Relaxed structures: Fm-3m LaMg3(110) on P63/mmc Ti2AlN(0001)

2 cells of LaMg3(110) on 10 of Ti2AlN(0001), with [1-10] along [1-100]; the film is strained by −0.4% and −2.4% in the plane and +0.7% along its normal. The learned potential PET-MAD placed the film on the substrate, for up to three pairs of terminations. DFT then relaxed up to 6 Å on each side of the interface, with the rest of the substrate held and the rest of the film rigid, and the same atoms of each slab alone.

The interface (20 Al, 10 La, 30 Mg, 20 N and 40 Ti atoms), relaxed in r2SCAN+rVV10:
120
Lattice="0 5.1531 0 -14.8756 0 0 0 0 38.4" pbc="T T F"
Al -11.899 1.715 6.894
Al -8.924 1.715 6.894
Al -5.949 1.715 6.894
Al -2.974 1.715 6.894
Al 0.001 1.715 6.894
Al -13.387 4.291 6.894
Al -10.412 4.291 6.894
Al -7.437 4.291 6.894
Al -4.462 4.291 6.894
Al -1.486 4.291 6.894
Ti -13.388 0.858 9.121
Ti -10.413 0.858 9.121
Ti -7.438 0.858 9.121
Ti -4.463 0.858 9.121
Ti -1.488 0.858 9.121
Ti -11.901 3.434 9.121
Ti -8.926 3.434 9.121
Ti -5.95 3.434 9.121
Ti -2.975 3.434 9.121
Ti 0 3.434 9.121
N -11.902 0.001 10.293
N -8.927 0.001 10.293
N -5.951 0.001 10.293
N -2.976 0.001 10.293
N -0.001 0.001 10.293
N -13.389 2.577 10.293
N -10.414 2.577 10.293
N -7.439 2.577 10.293
N -4.464 2.577 10.293
N -1.489 2.577 10.293
Ti -11.902 1.718 11.454
Ti -8.926 1.718 11.454
Ti -5.951 1.718 11.454
Ti -2.976 1.718 11.454
Ti -0.001 1.718 11.454
Ti -13.389 4.294 11.454
Ti -10.414 4.294 11.454
Ti -7.439 4.294 11.454
Ti -4.464 4.294 11.454
Ti -1.488 4.294 11.454
Al -13.388 0.859 13.66
Al -10.413 0.859 13.66
Al -7.438 0.859 13.66
Al -4.463 0.859 13.66
Al -1.488 0.859 13.66
Al -11.9 3.435 13.66
Al -8.925 3.435 13.66
Al -5.95 3.435 13.66
Al -2.975 3.435 13.66
Al 0 3.435 13.66
Ti -11.905 1.706 15.889
Ti -8.917 1.689 15.894
Ti -5.953 1.709 15.904
Ti -2.973 1.742 15.896
Ti -0.001 1.736 15.908
Ti -13.397 4.293 15.906
Ti -10.414 4.277 15.884
Ti -7.431 4.275 15.899
Ti -4.459 4.308 15.904
Ti -1.485 4.315 15.913
N -10.412 2.541 17.016
N -11.907 5.135 17.048
N -8.919 5.116 17.048
N -2.97 0.034 17.073
N 0 0.02 17.082
N -7.434 2.548 17.07
N -13.393 2.582 17.078
N -4.465 2.595 17.051
N -1.481 2.613 17.08
N -5.949 5.147 17.069
Ti -10.418 0.806 18.183
Ti -7.448 0.818 18.224
Ti -13.37 0.864 18.204
Ti -4.45 0.896 18.199
Ti -1.493 0.919 18.209
Ti -11.884 3.403 18.187
Ti -8.932 3.379 18.175
Ti -5.954 3.431 18.205
Ti -2.98 3.476 18.219
Ti -14.868 3.472 18.254
Mg -12.87 4.583 20.731
Mg -8.569 4.699 20.738
Mg -1.227 4.639 20.767
Mg -5.343 4.742 20.765
Mg -14.483 2.015 20.933
Mg -6.963 2.159 20.948
La -10.694 2.018 20.967
La -3.29 2.176 21.006
Mg -12.542 2.057 23.598
Mg -8.88 2.067 23.607
Mg -5.108 2.071 23.634
Mg -1.445 2.061 23.621
La -14.433 4.632 23.624
Mg -10.715 4.622 23.578
La -6.993 4.65 23.626
Mg -3.273 4.671 23.595
Mg -14.429 2.066 26.271
La -10.711 2.065 26.273
Mg -6.991 2.066 26.271
La -3.273 2.065 26.273
Mg -12.601 4.642 26.273
Mg -8.819 4.643 26.273
Mg -5.163 4.642 26.273
Mg -1.381 4.643 26.273
Mg -12.513 2.065 28.869
Mg -8.91 2.067 28.87
Mg -5.075 2.065 28.869
Mg -1.472 2.067 28.87
La -14.433 4.644 28.94
Mg -10.711 4.64 28.935
La -6.995 4.644 28.94
Mg -3.273 4.64 28.935
Mg -14.434 2.066 31.298
Mg -6.997 2.066 31.298
La -10.713 2.065 31.518
La -3.275 2.065 31.518
Mg -12.698 4.644 31.645
Mg -8.728 4.644 31.642
Mg -5.26 4.644 31.645
Mg -1.29 4.644 31.642

The strained slab of Fm-3m LaMg3(110) alone (10 La and 30 Mg atoms), relaxed in r2SCAN+rVV10:
40
Lattice="0 5.1531 0 -14.8756 0 0 0 0 24" pbc="T T F"
Mg -12.688 4.658 6.507
Mg -8.713 4.658 6.508
Mg -5.249 4.658 6.51
Mg -1.277 4.658 6.512
La -10.7 2.082 6.681
La -3.263 2.082 6.68
Mg -14.419 2.082 6.905
Mg -6.982 2.082 6.905
La -14.418 4.659 9.302
Mg -10.7 4.658 9.312
La -6.982 4.659 9.302
Mg -3.263 4.658 9.312
Mg -12.514 2.082 9.371
Mg -8.887 2.082 9.371
Mg -5.076 2.082 9.37
Mg -1.449 2.082 9.37
Mg -14.419 2.08 12.006
La -10.701 2.079 12.008
Mg -6.981 2.08 12.006
La -3.263 2.079 12.008
Mg -12.59 4.656 12.008
Mg -8.809 4.657 12.007
Mg -5.153 4.656 12.008
Mg -1.371 4.657 12.007
Mg -12.502 2.08 14.604
Mg -8.9 2.081 14.605
Mg -5.064 2.08 14.604
Mg -1.462 2.081 14.605
La -14.422 4.658 14.675
Mg -10.701 4.654 14.67
La -6.985 4.658 14.675
Mg -3.263 4.654 14.67
Mg -14.424 2.08 17.033
Mg -6.986 2.08 17.033
La -10.703 2.08 17.253
La -3.265 2.08 17.253
Mg -12.688 4.659 17.38
Mg -8.718 4.658 17.377
Mg -5.25 4.659 17.38
Mg -1.28 4.658 17.377

The interface (20 Al, 10 La, 30 Mg, 20 N and 40 Ti atoms), relaxed in r2SCAN+rVV10:
120
Lattice="0 5.1531 0 -14.8756 0 0 0 0 38.4" pbc="T T F"
Ti -11.9 1.714 6.97
Ti -8.925 1.714 6.97
Ti -5.949 1.714 6.97
Ti -2.974 1.714 6.97
Ti 0.001 1.714 6.97
Ti -13.387 4.29 6.97
Ti -10.412 4.29 6.97
Ti -7.437 4.29 6.97
Ti -4.462 4.29 6.97
Ti -1.487 4.29 6.97
N -11.9 0.001 8.127
N -8.925 0.001 8.127
N -5.95 0.001 8.127
N -2.975 0.001 8.127
N 0 0.001 8.127
N -13.388 2.577 8.127
N -10.413 2.577 8.127
N -7.438 2.577 8.127
N -4.463 2.577 8.127
N -1.488 2.577 8.127
Ti -13.387 0.857 9.28
Ti -10.412 0.857 9.28
Ti -7.437 0.857 9.28
Ti -4.461 0.857 9.28
Ti -1.486 0.857 9.28
Ti -11.899 3.434 9.28
Ti -8.924 3.434 9.28
Ti -5.949 3.434 9.28
Ti -2.974 3.434 9.28
Ti 0.001 3.434 9.28
Al -11.9 1.718 11.501
Al -8.925 1.718 11.501
Al -5.95 1.718 11.501
Al -2.975 1.718 11.501
Al 0 1.718 11.501
Al -13.388 4.294 11.501
Al -10.413 4.294 11.501
Al -7.438 4.294 11.501
Al -4.463 4.294 11.501
Al -1.488 4.294 11.501
Ti -13.384 0.862 13.724
Ti -10.412 0.875 13.731
Ti -7.441 0.862 13.724
Ti -4.455 0.854 13.714
Ti -1.494 0.854 13.715
Ti -14.869 3.434 13.716
Ti -5.955 3.433 13.716
Ti -2.974 3.418 13.711
Ti -11.899 3.452 13.732
Ti -8.926 3.452 13.732
N -11.903 0.021 14.911
N -8.921 0.021 14.911
N -13.388 2.591 14.9
N -10.412 2.608 14.91
N -7.437 2.59 14.899
N -4.455 2.558 14.884
N -1.494 2.558 14.885
N -5.947 5.143 14.881
N -2.975 5.147 14.886
N -0.002 5.143 14.882
Ti -5.944 1.703 16.024
Ti -0.005 1.704 16.025
Ti -4.452 4.272 16.016
Ti -1.498 4.272 16.017
Ti -2.975 1.694 16.106
Ti -11.9 1.751 16.064
Ti -8.924 1.751 16.064
Ti -13.401 4.304 16.084
Ti -10.412 4.337 16.084
Ti -7.423 4.303 16.083
Al -5.848 3.299 18.232
Al -0.1 3.304 18.232
Al -4.552 0.665 18.298
Al -1.396 0.666 18.298
Al -13.349 1.001 18.269
Al -10.412 0.988 18.291
Al -7.476 0.996 18.267
Al -2.974 3.383 18.283
Al -11.916 3.608 18.348
Al -8.906 3.607 18.347
Mg -12.057 2.006 20.665
Mg -8.753 2.007 20.664
Mg -4.618 2.203 20.674
Mg -1.31 2.2 20.674
Mg -10.405 4.57 20.884
La -14.119 4.679 20.926
La -6.688 4.685 20.924
Mg -2.965 4.802 20.927
Mg -14.119 2.105 23.501
La -10.403 2.063 23.522
Mg -6.688 2.106 23.501
La -2.965 2.141 23.511
Mg -12.283 4.657 23.574
Mg -8.523 4.657 23.573
Mg -4.843 4.703 23.572
Mg -1.087 4.702 23.573
Mg -12.231 2.108 26.18
Mg -8.574 2.107 26.181
Mg -4.793 2.108 26.18
Mg -1.136 2.107 26.181
La -14.123 4.683 26.18
Mg -10.403 4.684 26.179
La -6.685 4.683 26.18
Mg -2.965 4.684 26.179
Mg -14.123 2.104 28.842
La -10.406 2.108 28.847
Mg -6.685 2.104 28.842
La -2.968 2.108 28.847
Mg -12.321 4.684 28.778
Mg -8.486 4.683 28.776
Mg -4.884 4.684 28.778
Mg -1.048 4.683 28.776
Mg -10.408 4.684 31.205
Mg -2.97 4.684 31.205
La -14.125 4.683 31.425
La -6.687 4.683 31.425
Mg -12.139 2.108 31.549
Mg -4.702 2.108 31.549
Mg -8.672 2.109 31.552
Mg -1.234 2.109 31.552
